Relaxed structures from a DFT study of these cases:
- solid Cu2(C6H8)(hfac)2 (C6H8 has SMILES C=CC#CCC); molecular crystal, 4 formula units per primitive cell, an ordered model of a disordered crystal
- gaseous Cu2(C6H8)(hfac)2 (C6H8 has SMILES C=CC#CCC); 4 formula units per primitive cell, an ordered model of a disordered crystal

They can include metastable forms, forms that only their symmetry keeps from distorting, and reference structures, such as a clean host or a free molecule. Many lattices were held, and may come from another functional.

The crystal (CuC8H5O2F6), relaxed in rev-vdW-DF2 with the lattice free:
{"group": "Aea2", "cell": {"a": 25.463, "b": 11.964, "c": 13.228}, "sites": [["C", "8b", 0.0304, 0.1415, 0.7613], ["C", "8b", 0.0503, 0.2331, 0.7079], ["C", "8b", 0.0612, 0.0648, 0.8197], ["C", "8b", 0.0709, 0.4292, 0.4813], ["C", "8b", 0.0728, 0.4939, 0.3868], ["C", "8b", 0.0752, 0.0701, 0.4099], ["C", "8b", 0.0768, 0.402, 0.0167], ["C", "8b", 0.0862, 0.4565, 0.9254], ["C", "8b", 0.0867, 0.1146, 0.3026], ["C", "8b", 0.0961, 0.281, 0.0284], ["C", "8b", 0.1226, 0.4333, 0.5407], ["C", "8b", 0.2069, 0.0506, 0.6392], ["C", "8b", 0.2241, 0.1201, 0.5469], ["C", "8b", 0.2258, 0.3361, 0.8131], ["C", "8b", 0.2316, 0.4131, 0.2686], ["C", "8b", 0.243, 0.4758, 0.1818], ["Cu", "8b", 0.0436, 0.104, 0.6136], ["Cu", "8b", 0.1303, 0.0057, 0.7899], ["F", "8b", 0.0516, 0.0689, 0.2353], ["F", "8b", 0.0555, 0.2117, 0.0541], ["F", "8b", 0.0822, 0.2269, 0.297], ["F", "8b", 0.1184, 0.2394, 0.9432], ["F", "8b", 0.1326, 0.2745, 0.1036], ["F", "8b", 0.1357, 0.0858, 0.2705], ["F", "8b", 0.1796, 0.3393, 0.7608], ["F", "8b", 0.1868, 0.1178, 0.4732], ["F", "8b", 0.2151, 0.3665, 0.9102], ["F", "8b", 0.2301, 0.0844, 0.0053], ["F", "8b", 0.2308, 0.2293, 0.5744], ["F", "8b", 0.2422, 0.2279, 0.8144], ["H", "8b", 0.0122, 0.3648, 0.2727], ["H", "8b", 0.0238, 0.2999, 0.6844], ["H", "8b", 0.0385, 0.4631, 0.5278], ["H", "8b", 0.0608, 0.3415, 0.4637], ["H", "8b", 0.0924, 0.2515, 0.7103], ["H", "8b", 0.1049, 0.4102, 0.8644], ["H", "8b", 0.1183, 0.3884, 0.6126], ["H", "8b", 0.1337, 0.0202, 0.0577], ["H", "8b", 0.1546, 0.3942, 0.4973], ["H", "8b", 0.2187, 0.4667, 0.6466], ["O", "8b", 0.0542, 0.4404, 0.0958], ["O", "8b", 0.0571, 0.141, 0.4721], ["O", "8b", 0.1605, 0.0733, 0.6689], ["O", "8b", 0.1895, 0.4109, 0.3201]]}

A free molecule (16 C, 2 Cu, 12 F, 10 H and 4 O atoms), relaxed in rev-vdW-DF2:
44
pbc="F F F"
H 3.627 -1.071 -0.558
H 1.219 3.935 0.995
H -2.759 -3.866 -3.756
H -1.282 -3.485 -2.833
H -2.674 -4.247 -2.016
H -4.053 -2.154 -2.461
H -2.65 -1.417 -3.257
H -3.079 -0.493 3.387
H -1.646 -1.453 2.686
H -3.995 -0.111 1.13
F 2.12 -0.71 2.994
F 3.96 -0.799 1.801
F 2.755 1.038 1.821
F 4.08 -1.693 -2.766
F 2.553 -3.148 -3.378
F 2.384 -1.048 -4.003
F 1.592 2.455 4.453
F 2.091 4.162 3.166
F 0.251 4.193 4.367
F -0.95 3.51 -2.044
F 0.707 2.066 -1.994
F 1.032 4.142 -1.344
O 0.595 -0.818 0.819
O 0.65 -1.732 -1.92
O -0.539 1.831 2.903
O -1.199 1.814 0.092
C 2.542 -1.141 -0.556
C 0.454 3.184 1.177
C 1.853 -0.811 0.617
C 1.895 -1.557 -1.727
C 0.255 2.734 2.49
C -0.257 2.672 0.088
C -2.499 -1.602 -1.168
C -2.513 -1.19 0.025
C 2.682 -0.33 1.825
C 2.745 -1.861 -2.976
C 1.068 3.389 3.625
C 0.136 3.118 -1.332
C -2.38 -3.518 -2.785
C -2.948 -2.127 -2.467
C -2.478 -0.764 2.517
C -3.008 -0.581 1.228
Cu -0.668 -1.356 -0.561
Cu -1.667 0.839 1.698

A free molecule (16 C, 2 Cu, 12 F, 10 H and 4 O atoms), relaxed in rev-vdW-DF2:
44
pbc="F F F"
H -1.502 -3.101 1.24
H -1.374 1.391 3.478
H 4.286 -2.111 -3.681
H 2.717 -2.402 -2.887
H 2.792 -1.454 -4.397
H 4.128 0.338 -3.177
H 4.023 -0.62 -1.688
H -1.009 3.703 -2.723
H -1.376 1.879 -2.721
H 1.377 3.278 -2.278
F -3.093 -1.157 1.986
F -3.468 0.195 0.296
F -3.855 -1.955 0.084
F 2.077 -3.967 1.3
F 0.064 -4.816 1.526
F 1.136 -5.025 -0.381
F -4.385 2.855 1.54
F -3.682 1.989 3.431
F -3.25 4.093 2.956
F 2.274 1.305 3.174
F 1.506 -0.534 2.248
F 0.583 0.241 4.085
O -1.092 -0.363 -0.628
O 1.11 -2.241 -0.654
O -1.914 2.899 0.548
O 0.713 1.753 0.894
C -0.954 -2.452 0.561
C -1.091 1.731 2.486
C -1.565 -1.266 0.135
C 0.322 -2.846 0.139
C -2.026 2.461 1.734
C 0.191 1.436 2.013
C 2.227 0.284 -2.298
C 1.3 1.14 -2.251
C -3.009 -1.031 0.629
C 0.897 -4.177 0.659
C -3.357 2.84 2.417
C 1.14 0.608 2.899
C 3.308 -1.667 -3.45
C 3.496 -0.382 -2.628
C -0.687 2.691 -2.472
C 0.676 2.434 -2.251
Cu 0.712 -0.486 -1.358
Cu -0.365 2.512 -0.532
